Relaxed crystal structures

Cs2Ga2GeAs4 (Ibam), relaxed in r2SCAN:
{"group": "Ibam", "cell": {"a": 6.028, "b": 11.772, "c": 15.044}, "sites": [["Cs", "8j", 0.2256, 0.3789, 0], ["Ge", "4a", 0, 0, 0.25], ["Ga", "8g", 0, 0.2778, 0.25], ["As", "16k", 0.2111, 0.1326, 0.1561]]}

K2Ga2GeAs4 (Ibam), relaxed in r2SCAN:
{"group": "Ibam", "cell": {"a": 5.881, "b": 11.524, "c": 14.225}, "sites": [["K", "8j", 0.2257, 0.3784, 0], ["Ge", "4a", 0, 0, 0.25], ["Ga", "8g", 0, 0.2782, 0.25], ["As", "16k", 0.2145, 0.1307, 0.1476]]}

Cs2Ga2GeSb4 (Ibam), relaxed in r2SCAN:
{"group": "Ibam", "cell": {"a": 6.419, "b": 12.821, "c": 15.866}, "sites": [["Cs", "8j", 0.2213, 0.3798, 0], ["Ge", "4a", 0, 0, 0.25], ["Ga", "8g", 0, 0.2754, 0.25], ["Sb", "16k", 0.2133, 0.132, 0.153]]}

Cs2Ga2GeAs4 (C2/c), relaxed in r2SCAN:
{"group": "I2/a", "cell": {"a": 14.956, "b": 11.802, "c": 6.116, "beta": 90.32}, "sites": [["Cs", "8f", -0.0075, 0.3804, 0.2302], ["Ga", "4e", 0.25, -0.007, 0], ["Ge", "4e", 0.25, 0.2736, 0], ["Ga", "4e", 0.25, 0.7246, 0], ["As", "8f", 0.1586, 0.1384, 0.2137], ["As", "8f", 0.1544, 0.8666, 0.7825]]}

Cs2Ga2GeAs4 (Ima2), relaxed in r2SCAN:
{"group": "Ima2", "cell": {"a": 14.9, "b": 6.102, "c": 11.83}, "sites": [["Cs", "4b", 0.25, 0.2351, 0.379], ["Cs", "4b", 0.25, 0.7751, 0.6184], ["Ga", "4a", 0, 0, -0.0037], ["Ge", "4a", 0, 0, 0.2719], ["Ga", "4a", 0, 0, 0.722], ["As", "8c", 0.0935, 0.2092, 0.135], ["As", "8c", 0.0936, 0.7794, 0.8631]]}

KGaGeAs2 (P63mc), relaxed in r2SCAN:
{"group": "P6_3mc", "cell": {"a": 3.935, "c": 18.907}, "sites": [["K", "2a", 0, 0, 0], ["As", "2b", "1/3", "2/3", 0.1269], ["Ga", "2b", "1/3", "2/3", 0.6735], ["Ge", "2b", "1/3", "2/3", 0.8058], ["As", "2b", "1/3", "2/3", 0.3653]]}

NaGaGeAs2 (P63mc), relaxed in r2SCAN:
{"group": "P6_3mc", "cell": {"a": 3.88, "c": 17.722}, "sites": [["Na", "2a", 0, 0, 0], ["As", "2b", "1/3", "2/3", 0.114], ["Ga", "2b", "1/3", "2/3", 0.6662], ["Ge", "2b", "1/3", "2/3", 0.8069], ["As", "2b", "1/3", "2/3", 0.3716]]}

GaAlGe2Te2 (R3m), relaxed in r2SCAN:
{"group": "R3m", "cell": {"a": 4.071, "c": 36.217}, "sites": [["Ga", "3a", 0, 0, 0.2549], ["Al", "3a", 0, 0, 0.7457], ["Ge", "3a", 0, 0, 0.322], ["Ge", "3a", 0, 0, 0.6777], ["Te", "3a", 0, 0, 0.1137], ["Te", "3a", 0, 0, 0.8868]]}

GaAlGe2Te2 (P21/m), relaxed in r2SCAN:
{"group": "P2_1/m", "cell": {"a": 7.055, "b": 4.071, "c": 12.296, "beta": 101.16}, "sites": [["Ge", "2e", 0.4244, 0.75, 0.031], ["Ge", "2e", 0.9316, 0.25, 0.036], ["Ga", "2e", 0.4937, 0.75, 0.2329], ["Al", "2e", 0.9984, 0.25, 0.2399], ["Te", "2e", 0.8627, 0.75, 0.3407], ["Te", "2e", 0.3668, 0.25, 0.3403]]}

GaAlGe2Te2 (P-3m1), relaxed in r2SCAN:
{"group": "P-3m1", "cell": {"a": 4.071, "c": 24.218}, "sites": [["Ge", "2c", 0, 0, 0.0507], ["Ge", "2d", "1/3", "2/3", 0.0841], ["Al", "2d", "1/3", "2/3", 0.1857], ["Te", "2d", "1/3", "2/3", 0.7623], ["Te", "2d", "1/3", "2/3", 0.398], ["Ga", "2c", 0, 0, 0.45]]}
